Relaxed point defects in In2SiSe (I-42d)

Each is one defect in a periodic cell, named by the atoms that it adds and removes. Nearby atoms may have rearranged, and its site needn't be the most stable one. Unless it was free, the lattice is the bulk crystal's, which may come from another functional.

One Se vacancy (In24Se11Si12, charge +2), relaxed in r2SCAN+rVV10:
47
Lattice="3.0401 -9.1204 -6.1817 3.0401 9.1204 -6.1817 9.1204 -3.0401 6.1817" pbc="T T T"
Si 5.998 -3.059 -9.346
In 7.78 -1.896 -8.004
In 4.342 1.884 -8.003
In 4.6 -4.448 -7.715
Se 6.106 -6.087 -6.179
Si 3.062 -3.048 -6.227
Si 3.033 3.02 -6.157
Si 9.126 3.014 -6.186
Si 9.073 -3.011 -6.141
In 4.421 -7.636 -4.692
In 13.825 -4.523 -4.699
In 10.477 -1.452 -4.702
In 4.42 4.586 -4.691
In 7.736 -4.574 -4.614
In 4.192 -1.727 -4.39
In 7.959 1.731 -4.348
Se 12.1 -3.036 -3.165
Se 6.106 -9.119 -3.129
Si 3.113 -6.085 -3.143
Si 9.119 -6.077 -3.081
Si 3.045 0.069 -3.054
Se 12.169 3.017 -3.1
Si 9.11 6.064 -3.094
Se 6.064 -3.083 -3.024
Si 9.131 -0.069 -3.033
Se 6.055 3.1 -3.048
In 10.658 -10.807 -1.603
In 1.518 -1.379 -1.562
In 7.621 -7.461 -1.536
In 4.525 -4.748 -1.483
In 10.627 -4.707 -1.543
In 7.581 -1.386 -1.496
In 4.607 1.361 -1.508
In 10.631 1.381 -1.52
In 7.603 4.766 -1.494
Se 9.146 -9.135 -0.029
Se 9.12 -3.06 0.014
Se 3.052 -3.027 -0.01
Si 6.115 0.017 0.025
Se 9.107 3.049 -0.004
In 10.796 -7.614 1.518
In 4.758 -1.52 1.533
In 10.762 -1.542 1.541
In 7.444 -4.569 1.555
In 7.457 1.542 1.565
Se 9.136 0.011 3.082
Si 9.125 -3.033 6.131

One Se vacancy (In24Se11Si12, charge -2), relaxed in r2SCAN+rVV10:
47
Lattice="3.0401 -9.1204 -6.1817 3.0401 9.1204 -6.1817 9.1204 -3.0401 6.1817" pbc="T T T"
Si 6.124 -3.052 -9.364
Si 6.025 3.036 -9.283
In 7.11 -1.184 -7.79
In 4.989 1.146 -7.766
In 4.588 -4.274 -7.72
Si 8.833 -2.733 -6.313
Si 3.272 2.742 -6.304
Se 6.137 -5.977 -6.158
Se 6.091 6.017 -6.172
Si 3.332 -2.711 -6.069
Si 8.861 2.678 -6.041
In 4.425 -7.504 -4.677
In 13.789 -4.63 -4.719
In 10.478 -1.452 -4.737
In 4.382 4.424 -4.674
In 7.821 -4.382 -4.585
In 4.943 -1.018 -4.646
In 7.271 0.965 -4.638
Se 6.085 -9.071 -3.162
Se 12.113 -3.061 -3.22
Si 3.067 -0.056 -3.094
Si 9.126 -0.034 -3.081
Se 6.067 3.016 -3.056
Se 12.153 3.025 -3.081
Si 9.069 6.085 -3.07
Si 9.129 -6.009 -3.041
Se 6.063 -3.067 -2.962
In 10.684 -10.806 -1.579
In 10.771 1.204 -1.562
In 7.547 -7.404 -1.527
In 4.569 -4.865 -1.502
In 10.721 -4.699 -1.487
In 1.548 -1.388 -1.526
In 7.68 -1.442 -1.476
In 4.5 1.387 -1.521
In 7.395 4.866 -1.544
Se 9.061 3.031 -0.108
Se 9.247 -9.019 -0.035
Si 0.03 0.006 0.004
Si 6.094 0.01 -0.029
Se 9.026 -3.184 0.137
In 10.992 -7.403 1.541
In 10.835 -1.564 1.544
In 4.718 -1.508 1.517
In 7.405 1.561 1.546
In 7.198 -4.773 1.613
Se 9.15 0.05 3.079

One Se vacancy (In24Se11Si12, charge -1, atomic moments summing to 0.5 μB), loosely relaxed in r2SCAN+rVV10:
47
Lattice="3.0401 -9.1204 -6.1817 3.0401 9.1204 -6.1817 9.1204 -3.0401 6.1817" pbc="T T T"
Si 6.077 -3.019 -9.356
Si 6.073 3.013 -9.284
In 4.578 -4.288 -7.712
In 7.23 -1.302 -7.741
In 4.87 1.289 -7.715
Si 8.907 -2.804 -6.266
Si 3.178 2.822 -6.255
Se 6.142 -5.982 -6.169
Se 6.097 6.016 -6.172
Si 3.283 -2.773 -6.065
Si 8.905 2.721 -6.059
In 4.451 -7.527 -4.693
In 13.808 -4.583 -4.744
In 10.496 -1.453 -4.72
In 4.889 -1.051 -4.731
In 7.323 1.038 -4.682
In 4.376 4.47 -4.657
In 7.81 -4.412 -4.567
Se 12.131 -3.049 -3.192
Se 6.083 -9.076 -3.135
Si 9.085 -0.067 -3.084
Si 3.092 -0.03 -3.105
Se 6.061 3.023 -3.084
Se 12.145 3.006 -3.076
Si 9.081 6.089 -3.073
Si 9.137 -6.025 -3.045
Se 6.041 -3.062 -3
In 10.695 -10.802 -1.588
In 1.58 -1.423 -1.563
In 10.686 1.242 -1.564
In 7.434 4.837 -1.558
In 7.567 -7.408 -1.526
In 4.58 -4.846 -1.499
In 10.711 -4.709 -1.491
In 7.639 -1.462 -1.476
In 4.524 1.395 -1.519
Se 9.064 3.048 -0.09
Se 9.241 -9.043 -0.023
Si 0.071 0.01 -0.042
Si 6.09 0.009 -0.019
Se 9.031 -3.176 0.123
In 4.715 -1.507 1.529
In 7.412 1.555 1.545
In 10.945 -7.463 1.557
In 7.226 -4.753 1.618
In 10.8 -1.566 1.553
Se 9.155 0.055 3.08

One Si vacancy (In24Se12Si11, charge -4), relaxed in r2SCAN+rVV10:
47
Lattice="3.0401 -9.1204 -6.1817 3.0401 9.1204 -6.1817 9.1204 -3.0401 6.1817" pbc="T T T"
Si 6.022 -2.817 -9.461
Se 9.158 -0.009 -9.219
In 4.569 -4.257 -7.892
In 7.616 -1.724 -7.776
In 4.575 1.716 -7.8
Se 6.037 -5.987 -6.286
Si 9.119 -3.068 -6.183
Se 12.146 -0.105 -6.161
Se 6.046 -0.026 -6.17
Si 3.091 3.072 -6.194
In 4.19 -7.991 -5.129
In 14.13 -4.109 -5.06
In 7.73 -4.614 -4.67
In 4.419 4.685 -4.666
In 4.267 -1.496 -4.594
In 10.436 -1.531 -4.6
In 7.733 1.527 -4.648
Si 3.153 -6.287 -3.278
Si 9.107 -6.104 -3.077
Se 6.044 -3.046 -3.105
Si 9.056 -0.008 -3.071
Se 6.053 3.059 -3.085
Se 12.082 -3.018 -3.034
Si 2.855 -0.075 -2.965
In 4.499 -4.824 -1.619
In 4.469 1.352 -1.563
In 10.647 1.355 -1.579
In 7.671 4.738 -1.556
In 7.632 -7.528 -1.495
In 10.593 -4.682 -1.522
In 7.522 -1.338 -1.502
In 11.13 -11.076 -1.117
In 1.201 -1.171 -1.106
Si 6.085 -6.085 -0.02
Si 12.126 -6.109 -0.019
Se 3.184 -3.034 0.035
Se 9.076 -3.003 0.038
Si 6.012 0.038 0.045
Se 9.185 3.059 -0.021
In 10.789 -7.712 1.542
In 7.494 1.575 1.49
In 7.383 -4.592 1.615
In 10.849 -1.466 1.589
In 4.835 -1.549 1.724
Se 9.128 -6.146 3.027
Se 9.123 0.077 3.014
Si 6.315 -2.979 3.289

One Si vacancy (In24Se12Si11, charge +2), relaxed in r2SCAN+rVV10:
47
Lattice="3.0401 -9.1204 -6.1817 3.0401 9.1204 -6.1817 9.1204 -3.0401 6.1817" pbc="T T T"
Si 6.197 -3.061 -9.353
Si 5.924 3.031 -9.206
In 4.558 -4.235 -7.753
In 7.567 -1.669 -7.702
In 4.496 1.501 -7.693
Se 6.087 -6.006 -6.228
Si 9.126 -3.033 -6.205
Si 3.039 -2.939 -6.177
Si 3.049 2.983 -6.179
Si 9.094 3.021 -6.172
Se 6.019 6.104 -6.192
Se 6.007 -0.077 -6.082
In 14.227 -4.65 -5.033
In 7.806 1.403 -4.659
In 7.733 -4.472 -4.607
In 10.575 -1.648 -4.619
In 4.499 4.438 -4.637
In 4.209 -1.496 -4.418
In 4.743 -7.22 -4.32
Se 12.377 -3.175 -3.302
Si 9.074 5.931 -3.164
Se 6.126 -9.132 -3.118
Si 9.124 -6.028 -3.13
Si 9.173 -0.123 -3.131
Se 6.115 2.91 -3.092
Se 6.012 -3.032 -3.044
Se 12.162 3.021 -3.036
Si 2.745 -0.009 -2.831
In 10.278 -10.458 -1.929
In 10.692 -4.678 -1.631
In 10.654 1.261 -1.595
In 7.635 -7.385 -1.548
In 4.515 -4.721 -1.514
In 7.632 -1.392 -1.541
In 4.532 1.291 -1.534
In 7.54 4.648 -1.543
In 1.083 -1.258 -1.18
Se 9.206 3.039 -0.1
Se 9.142 -9.107 0.029
Se 9.159 -3.049 -0.002
Si 6.143 0.022 -0.021
In 4.762 -1.552 1.443
In 10.838 -7.523 1.532
In 7.538 -4.621 1.497
In 7.462 1.64 1.467
In 10.794 -1.524 1.593
Se 9.116 0.117 3.096

One Si vacancy (In24Se12Si11, charge -2), loosely relaxed in r2SCAN+rVV10:
47
Lattice="3.0401 -9.1204 -6.1817 3.0401 9.1204 -6.1817 9.1204 -3.0401 6.1817" pbc="T T T"
In 5.499 -1.402 -11.103
Si 6.229 -3.08 -9.279
Si 6.002 3.052 -9.326
In 4.557 -4.317 -7.785
In 4.527 1.643 -7.771
In 7.684 -1.656 -7.727
Se 12.141 -0.101 -6.261
Se 5.894 -6.123 -6.17
Si 9.127 -3.083 -6.163
Si 3.094 3.03 -6.163
Si 9.09 3.033 -6.217
Se 6.025 -0.049 -6.138
In 3.797 -7.799 -4.887
In 7.629 -4.581 -4.684
In 7.797 1.445 -4.651
In 10.556 -1.614 -4.602
In 4.56 4.503 -4.615
In 4.191 -1.507 -4.53
Se 5.998 -9.046 -3.165
Se 12.339 -3.142 -3.235
Se 12.035 2.967 -3.222
Si 9.083 -6.03 -3.133
Se 6.004 -3.008 -3.086
Si 9.163 -0.076 -3.086
Se 6.151 2.944 -3.019
Si 2.754 -0.053 -2.888
In 7.597 -7.467 -1.585
In 4.486 -4.735 -1.566
In 10.65 -4.653 -1.631
In 7.571 -1.337 -1.534
In 4.428 1.329 -1.491
In 10.641 1.336 -1.527
In 7.7 4.746 -1.53
In 11.212 -10.837 -1.351
In 1.028 -1.41 -1.314
Si 12.092 -6.062 -0.038
Se 9.112 -3.011 -0.005
Si 6.079 0.063 0.016
Se 9.325 3.163 0.012
Se 3.131 -2.975 0.079
In 7.486 1.707 1.423
In 10.687 -7.639 1.468
In 7.334 -4.516 1.537
In 10.801 -1.473 1.596
In 4.841 -1.447 1.72
Se 9.112 0.168 2.964
Si 6.305 -2.93 3.279

One Si vacancy (In24Se12Si11, charge -3, atomic moments summing to 0.5 μB), relaxed in r2SCAN+rVV10:
47
Lattice="3.0401 -9.1204 -6.1817 3.0401 9.1204 -6.1817 9.1204 -3.0401 6.1817" pbc="T T T"
Si 6.046 -2.816 -9.462
In 4.542 -4.216 -7.897
In 7.616 -1.7 -7.768
In 4.57 1.683 -7.806
Se 6.046 -5.937 -6.313
Si 9.117 -3.062 -6.191
Si 3.087 3.047 -6.196
Se 12.126 -0.066 -6.148
Se 6.021 -0.035 -6.147
In 4.241 -7.902 -5.188
In 14.137 -4.261 -5.172
In 7.723 -4.581 -4.661
In 4.419 4.653 -4.667
In 4.233 -1.501 -4.563
In 10.45 -1.548 -4.604
In 7.729 1.509 -4.649
Si 3.141 -6.299 -3.288
Se 6.109 -9.125 -3.068
Si 9.094 -6.084 -3.081
Se 12.14 -3.056 -3.107
Se 6.029 -3.038 -3.095
Si 9.067 -0.022 -3.082
Se 12.197 2.995 -3.094
Se 6.057 3.057 -3.091
Si 2.831 -0.048 -2.932
In 4.525 -4.848 -1.633
In 10.657 1.333 -1.59
In 7.665 4.738 -1.556
In 7.608 -7.511 -1.518
In 10.599 -4.666 -1.544
In 7.535 -1.34 -1.506
In 4.476 1.375 -1.547
In 11.023 -11.01 -1.078
In 1.301 -1.185 -1.019
Si 6.087 -6.09 -0.003
Si 12.107 -6.088 -0.015
Se 9.083 -3.005 0.036
Si 6.022 0.037 0.035
Se 9.157 3.019 -0.04
Se 3.197 -3.062 0.058
In 7.47 1.562 1.52
In 10.787 -7.692 1.55
In 7.413 -4.602 1.623
In 10.825 -1.466 1.595
In 4.848 -1.539 1.715
Se 9.11 0.065 3.066
Si 6.319 -2.984 3.283

One Si vacancy (In24Se12Si11, charge +1, atomic moments summing to 0.5 μB), relaxed in r2SCAN+rVV10:
47
Lattice="3.0401 -9.1204 -6.1817 3.0401 9.1204 -6.1817 9.1204 -3.0401 6.1817" pbc="T T T"
Si 6.22 -3.006 -9.334
Si 6.011 3.001 -9.261
In 4.599 -4.231 -7.734
In 7.641 -1.655 -7.691
In 4.51 1.597 -7.724
Se 5.962 -6.065 -6.171
Si 9.109 -3.067 -6.153
Se 12.147 0.001 -6.159
Si 3.052 3.014 -6.156
Si 9.101 3.009 -6.176
Se 6.009 -0.049 -6.104
In 14.432 -4.478 -5.029
In 4.238 -7.763 -4.671
In 7.66 -4.553 -4.638
In 10.548 -1.651 -4.574
In 7.777 1.422 -4.648
In 4.504 4.486 -4.625
In 4.23 -1.492 -4.455
Se 12.386 -3.145 -3.276
Se 6.099 -9.117 -3.113
Si 9.12 -6.02 -3.127
Se 6.028 -3.017 -3.055
Si 9.166 -0.077 -3.103
Se 6.111 2.943 -3.058
Se 12.16 2.992 -3.085
Si 9.103 5.934 -3.138
Si 2.798 0.001 -2.844
In 10.315 -10.471 -1.887
In 7.602 -7.401 -1.591
In 4.557 -4.757 -1.573
In 10.695 -4.664 -1.633
In 10.644 1.312 -1.55
In 7.611 -1.362 -1.536
In 4.489 1.365 -1.47
In 7.576 4.66 -1.494
In 1.178 -1.347 -1.247
Si 12.144 -5.994 0.001
Se 3.052 -3.023 0.006
Se 9.154 -3.028 0.002
Si 6.129 0.052 0.001
Se 9.277 3.119 -0.029
In 10.84 -7.576 1.531
In 7.531 -4.622 1.486
In 4.766 -1.504 1.524
In 7.49 1.669 1.469
In 10.804 -1.514 1.604
Se 9.129 0.124 3.109

One Si vacancy (In24Se12Si11, charge -1, atomic moments summing to 0.5 μB), relaxed in r2SCAN+rVV10:
47
Lattice="3.0401 -9.1204 -6.1817 3.0401 9.1204 -6.1817 9.1204 -3.0401 6.1817" pbc="T T T"
Si 6.235 -3.033 -9.286
Si 5.995 3.012 -9.321
In 4.552 -4.265 -7.796
In 4.515 1.602 -7.764
In 7.688 -1.623 -7.726
Se 5.93 -6.064 -6.21
Si 9.126 -3.064 -6.17
Se 12.117 -0.065 -6.24
Si 3.093 3.01 -6.157
Si 9.094 3.03 -6.198
Se 6.007 -0.054 -6.116
In 14.535 -4.591 -5.06
In 3.867 -7.646 -5.028
In 7.643 -4.552 -4.672
In 10.55 -1.617 -4.592
In 7.777 1.45 -4.649
In 4.539 4.499 -4.612
In 4.18 -1.516 -4.509
Se 12.342 -3.154 -3.256
Se 5.981 -9.04 -3.206
Se 12.067 2.968 -3.161
Si 9.075 -6.024 -3.132
Se 6 -3.011 -3.079
Si 9.146 -0.077 -3.097
Se 6.144 2.963 -3.019
Si 2.757 -0.032 -2.865
In 7.569 -7.457 -1.603
In 4.507 -4.76 -1.579
In 10.653 -4.659 -1.634
In 7.581 -1.351 -1.531
In 4.458 1.336 -1.483
In 10.643 1.296 -1.536
In 7.69 4.749 -1.521
In 11.097 -10.763 -1.32
In 1.143 -1.459 -1.274
Si 12.085 -6.056 -0.026
Se 9.123 -3.017 -0.002
Si 6.095 0.05 0.019
Se 9.293 3.115 -0.004
Se 3.152 -3.006 0.1
In 10.699 -7.634 1.485
In 7.378 -4.53 1.54
In 7.469 1.679 1.459
In 10.786 -1.478 1.606
In 4.854 -1.437 1.732
Se 9.117 0.164 3.009
Si 6.317 -2.956 3.282

One In vacancy (In23Se12Si12, charge -3), loosely relaxed in r2SCAN+rVV10:
47
Lattice="3.0401 -9.1204 -6.1817 3.0401 9.1204 -6.1817 9.1204 -3.0401 6.1817" pbc="T T T"
Si 6.053 -2.996 -9.327
Se 8.987 0.019 -9.346
In 4.657 1.738 -7.902
In 7.635 -1.688 -7.776
In 4.587 -4.382 -7.738
Si 3.13 3.037 -6.253
Se 5.98 -6.105 -6.2
Si 9.099 -3.07 -6.186
Se 6.052 -0.035 -6.173
Se 12.089 -0.034 -6.193
Si 3.356 -8.475 -5.62
In 7.69 -4.645 -4.723
In 13.984 -4.316 -4.683
In 7.748 1.514 -4.673
In 4.425 4.641 -4.698
In 4.331 -1.531 -4.604
In 10.431 -1.538 -4.625
Si 3.268 -6.67 -3.605
Si 9.057 -6.123 -3.099
Se 6.045 -3.087 -3.115
Se 12.07 -3.067 -3.053
Si 9.082 0.003 -3.073
Se 6.076 3.073 -3.098
Si 2.97 -0.024 -3.008
In 4.37 -4.974 -1.819
In 7.491 -7.546 -1.603
In 10.674 1.375 -1.574
In 10.576 -4.784 -1.521
In 7.526 -1.366 -1.542
In 4.498 1.428 -1.524
In 7.642 4.736 -1.54
In 10.79 -10.903 -1.33
In 1.397 -1.133 -1.199
Si 6.009 -6.064 -0.089
Si 12.12 -6.137 0.029
Se 3.128 -3.026 -0.005
Se 9.103 -3.026 0.008
Si 6.036 0.028 0.016
Se 9.197 3.085 0.017
In 7.409 -4.615 1.538
In 10.872 -1.501 1.539
In 7.471 1.542 1.53
In 10.873 -7.782 1.632
In 4.719 -1.481 1.676
Se 9.153 -6.053 3.109
Se 9.134 0.002 3.064
Si 6.198 -3.016 3.163

One In vacancy (In23Se12Si12, charge -2, atomic moments summing to 0.5 μB), loosely relaxed in r2SCAN+rVV10:
47
Lattice="3.0401 -9.1204 -6.1817 3.0401 9.1204 -6.1817 9.1204 -3.0401 6.1817" pbc="T T T"
Si 6.149 2.436 -9.804
Si 6.061 -3.004 -9.322
Se 9.006 -0.015 -9.348
In 4.61 1.647 -7.863
In 7.642 -1.702 -7.775
In 4.6 -4.394 -7.736
Si 3.134 3.05 -6.257
Se 5.967 -6.122 -6.195
Si 9.098 -3.079 -6.185
Se 6.039 -0.059 -6.166
Se 12.053 -0.031 -6.189
Si 3.258 -8.455 -5.582
In 7.688 -4.659 -4.738
In 7.722 1.504 -4.673
In 4.432 4.646 -4.705
In 13.937 -4.321 -4.609
In 4.312 -1.553 -4.587
In 10.395 -1.537 -4.613
Si 9.051 -6.129 -3.111
Se 6.049 -3.096 -3.124
Si 9.078 0.023 -3.067
Se 6.091 3.099 -3.107
Se 12.023 -3.081 -3.033
Si 3.007 0.028 -3.02
In 4.488 -5.065 -1.9
In 7.496 -7.56 -1.629
In 10.69 1.394 -1.586
In 10.543 -4.802 -1.509
In 7.536 -1.363 -1.535
In 4.535 1.463 -1.524
In 7.657 4.749 -1.532
In 10.767 -10.835 -1.353
In 1.543 -1.039 -1.132
Si 6.035 -6.101 -0.073
Si 12.127 -6.134 0.012
Se 3.133 -3.054 -0.045
Se 9.105 -3.027 0.011
Si 6.049 0.037 0.01
Se 9.224 3.104 0.02
In 7.435 -4.618 1.545
In 10.864 -1.487 1.526
In 7.482 1.553 1.525
In 10.819 -7.752 1.558
In 4.737 -1.491 1.651
Se 9.139 0.014 3.065
Se 9.21 -6.015 3.162
Si 6.214 -3.021 3.158

One interstitial Se atom (In24Se13Si12, charge -2), loosely relaxed in r2SCAN+rVV10:
49
Lattice="3.0401 -9.1204 -6.1817 3.0401 9.1204 -6.1817 9.1204 -3.0401 6.1817" pbc="T T T"
Si 6.09 -3.117 -9.119
In 7.661 -1.67 -7.715
In 4.567 1.717 -7.712
In 4.725 -4.372 -7.308
Si 9.222 -3.012 -6.182
Se 6.128 0.032 -6.164
Se 6.072 6.035 -6.187
Si 3.041 9.013 -6.105
Si 3.168 -2.932 -5.979
Se 6.246 -6.039 -5.888
In 4.431 -7.654 -4.63
In 10.54 -1.471 -4.624
In 7.812 1.547 -4.626
In 4.363 4.559 -4.615
In 13.883 -4.661 -4.528
In 7.979 -4.474 -4.455
In 4.495 -1.37 -4.488
Si 2.78 0.062 -3.286
Si 9.306 -6.258 -3.195
Se 6.144 -9.123 -3.075
Si 3.067 -6.112 -3.106
Se 12.213 -3.051 -3.088
Se 6.113 -3.036 -3.077
Si 9.137 0.01 -3.068
Se 6.098 3.105 -3.114
In 4.053 1.701 -1.86
In 10.907 -5.017 -1.674
In 7.724 4.874 -1.672
In 7.672 -7.411 -1.58
In 4.582 -4.751 -1.562
In 10.81 -10.749 -1.5
In 1.538 -1.364 -1.534
In 7.536 -1.237 -1.509
In 10.648 1.371 -1.523
Si 5.551 0.15 -0.591
Se 9.164 -3.449 -0.466
Se 9.126 3.12 -0.085
Se 9.189 -9.084 0.031
Si 6.128 -6.077 -0.015
Si 12.141 -0.021 0.026
In 7.049 1.609 0.908
Se 8.105 -0.795 1.084
In 10.524 -1.651 1.232
In 7.544 -4.498 1.43
In 4.835 -1.385 1.357
In 10.845 -7.564 1.582
Si 6.247 -2.867 2.963
Se 9.108 -6.069 3.088
Se 9.54 -0.013 3.687

One interstitial Se atom (In24Se13Si12, charge -1, atomic moments summing to 0.6 μB), loosely relaxed in r2SCAN+rVV10:
49
Lattice="3.0401 -9.1204 -6.1817 3.0401 9.1204 -6.1817 9.1204 -3.0401 6.1817" pbc="T T T"
Si 6.085 3.012 -9.28
Si 6.096 -3.112 -9.149
In 7.636 -1.662 -7.719
In 4.548 1.711 -7.704
In 4.801 -4.451 -7.377
Si 9.187 -3.012 -6.196
Se 6.098 0.025 -6.167
Se 6.084 6.041 -6.198
Si 3.191 -3.031 -6.057
Si 3.032 8.992 -6.081
Se 6.278 -6.146 -5.944
In 10.528 -1.473 -4.656
In 7.794 1.532 -4.651
In 4.402 -7.651 -4.625
In 4.433 -1.419 -4.551
In 4.375 4.594 -4.648
In 13.842 -4.661 -4.514
In 7.898 -4.459 -4.499
Si 9.234 -6.17 -3.168
Si 2.833 0.046 -3.223
Se 6.126 3.133 -3.151
Se 6.122 -9.122 -3.081
Se 6.08 -3.04 -3.094
Se 12.188 -3.043 -3.088
Si 9.156 0.026 -3.097
In 4.276 1.622 -1.868
In 10.885 -4.974 -1.654
In 7.706 4.902 -1.672
In 7.663 -7.434 -1.582
In 4.581 -4.765 -1.561
In 7.694 -1.396 -1.564
In 10.777 -10.809 -1.466
In 1.528 -1.362 -1.517
In 10.651 1.384 -1.531
Si 5.745 -0.001 -0.523
Se 9.235 -3.36 -0.298
Se 9.125 3.154 -0.117
Se 9.186 -9.098 0.01
Si 6.134 -6.087 -0.019
Si 12.135 0.005 0.031
In 7.012 1.787 0.909
Se 8.025 -0.603 1.088
In 10.556 -1.493 1.424
In 4.773 -1.41 1.407
In 7.511 -4.512 1.458
In 10.833 -7.573 1.571
Si 6.227 -2.866 2.97
Se 9.12 -6.059 3.08
Se 9.461 -0.041 3.644

One interstitial Si atom (In24Se12Si13, charge +4), loosely relaxed in r2SCAN+rVV10:
49
Lattice="3.0401 -9.1204 -6.1817 3.0401 9.1204 -6.1817 9.1204 -3.0401 6.1817" pbc="T T T"
Si 6.072 -3.212 -9.385
Se 9.029 -0.016 -9.252
Si 6.001 3.166 -9.199
In 4.51 1.657 -7.763
In 7.527 -1.627 -7.686
In 4.645 -4.433 -7.537
Si 9.034 -3.107 -6.2
Si 3.043 -3.013 -6.173
Se 6.008 0.04 -6.187
Se 12.142 0.002 -6.162
Si 9.129 3.036 -6.171
Se 6.081 -6.145 -6.095
In 10.427 -1.521 -4.72
In 7.731 -4.607 -4.597
In 13.909 -4.346 -4.613
In 4.454 -1.576 -4.614
In 7.786 1.511 -4.648
In 4.723 4.541 -4.645
In 4.329 -7.532 -4.514
Si 9.071 -6.118 -3.058
Se 6.085 -3.08 -3.092
Se 12.093 -3.029 -3.088
Si 3.105 -0.054 -3.083
Si 9.074 -0.079 -3.119
Se 6.136 2.98 -3.041
In 10.668 1.38 -1.776
In 7.549 4.828 -1.654
In 10.65 -4.789 -1.589
In 1.553 -1.387 -1.56
In 7.547 -7.484 -1.528
In 4.597 -4.711 -1.507
In 7.586 -1.423 -1.55
In 4.537 1.35 -1.515
In 10.545 -10.868 -1.409
Se 9.144 -3.086 -0.084
Se 3.115 -2.993 -0.012
Si 6.045 -0.077 -0.044
Si 0.139 0.08 -0.026
Si 12.085 0.201 0.111
Se 9.253 2.959 0.132
In 10.764 -7.567 1.522
In 7.466 -4.539 1.486
In 10.854 -1.737 1.458
In 7.241 1.5 1.508
In 4.673 -1.473 1.605
Si 10.717 1.54 1.557
Se 9.263 0.106 2.905
Si 6.146 -3.006 3.04
Se 9.134 -6.01 3.055

One interstitial Si atom (In24Se12Si13, charge -2), loosely relaxed in r2SCAN+rVV10:
49
Lattice="3.0401 -9.1204 -6.1817 3.0401 9.1204 -6.1817 9.1204 -3.0401 6.1817" pbc="T T T"
Si 6.038 -3.271 -9.531
In 7.678 -1.772 -8.326
In 4.293 1.667 -8.178
In 4.557 -4.359 -7.745
Se 6.495 0.458 -7.436
In 10.272 -4.241 -7.077
Si 3.104 -2.846 -6.258
Se 6.117 -6.004 -6.22
Si 3.249 2.73 -6.12
Se 6.071 6.039 -6.137
Si 9.003 2.894 -6.049
Si 8.367 -2.198 -5.882
Si 6.729 -0.536 -5.352
In 4.378 -7.492 -4.698
In 13.856 -4.622 -4.737
In 7.775 -4.389 -4.652
In 10.448 -1.249 -4.705
In 4.567 4.313 -4.666
In 4.531 -1.528 -4.559
In 7.835 1.475 -4.197
Se 6.224 -9.062 -3.387
Se 11.971 -3.129 -3.396
Si 2.914 -5.941 -3.252
Si 9.081 -6.044 -3.166
Si 3.027 -0.109 -3.037
Se 12.136 3.023 -3.047
Se 5.993 -3.17 -2.85
Se 6.122 3.086 -2.863
Si 8.837 5.943 -2.886
Si 9.398 0.046 -2.783
In 10.57 -10.88 -1.636
In 7.502 -7.375 -1.587
In 10.561 -4.684 -1.579
In 7.689 -1.418 -1.552
In 4.551 1.317 -1.554
In 1.49 -1.396 -1.485
In 4.421 -4.901 -1.438
In 10.93 1.297 -1.243
Se 9.153 -9.022 -0.104
Si 6.162 -0.012 -0.057
Si 12.141 -12.111 -0.013
Se 9.216 2.956 -0.044
Se 9.055 -3.128 0.116
In 10.797 -7.382 1.4
In 4.912 -1.589 1.497
In 7.482 1.546 1.504
In 10.787 -1.638 1.601
In 7.232 -4.614 1.682
Se 9.111 -0.024 3.078

One interstitial Si atom (In24Se12Si13, charge +3, atomic moments summing to 0.5 μB), relaxed in r2SCAN+rVV10:
49
Lattice="3.0401 -9.1204 -6.1817 3.0401 9.1204 -6.1817 9.1204 -3.0401 6.1817" pbc="T T T"
Si 6.04 -3.147 -9.374
Se 9.067 -0.014 -9.255
Si 6.027 3.111 -9.219
In 7.569 -1.677 -7.722
In 4.533 1.675 -7.716
In 4.614 -4.422 -7.564
Si 9.073 -3.101 -6.194
Si 3.035 -3.019 -6.162
Se 6.04 -0.002 -6.205
Se 12.153 -0.001 -6.169
Si 9.11 3.034 -6.17
Se 6.086 -6.12 -6.118
In 10.445 -1.519 -4.703
In 7.761 1.503 -4.653
In 7.746 -4.591 -4.601
In 13.87 -4.346 -4.613
In 4.446 -1.56 -4.622
In 4.668 4.564 -4.649
In 4.364 -7.559 -4.54
Si 9.078 -6.106 -3.057
Se 6.087 -3.064 -3.093
Se 12.104 -3.011 -3.071
Si 3.093 -0.05 -3.082
Si 9.078 -0.061 -3.125
Se 6.116 3 -3.058
In 10.66 1.366 -1.739
In 10.657 -4.776 -1.583
In 1.536 -1.379 -1.554
In 7.587 4.785 -1.609
In 10.595 -10.824 -1.471
In 7.561 -7.467 -1.517
In 4.591 -4.718 -1.534
In 7.592 -1.402 -1.548
In 4.533 1.364 -1.53
Se 9.121 -3.091 -0.069
Se 3.108 -3 -0.017
Si 6.048 -0.053 -0.047
Si 0.105 0.074 -0.023
Si 12.093 0.132 0.092
Se 9.21 2.992 0.101
In 10.779 -7.592 1.537
In 7.44 -4.551 1.506
In 10.818 -1.724 1.482
In 7.268 1.506 1.518
Si 10.737 1.532 1.547
In 4.698 -1.48 1.591
Se 9.216 0.068 2.966
Se 9.13 -6.034 3.061
Si 6.129 -3.011 3.059
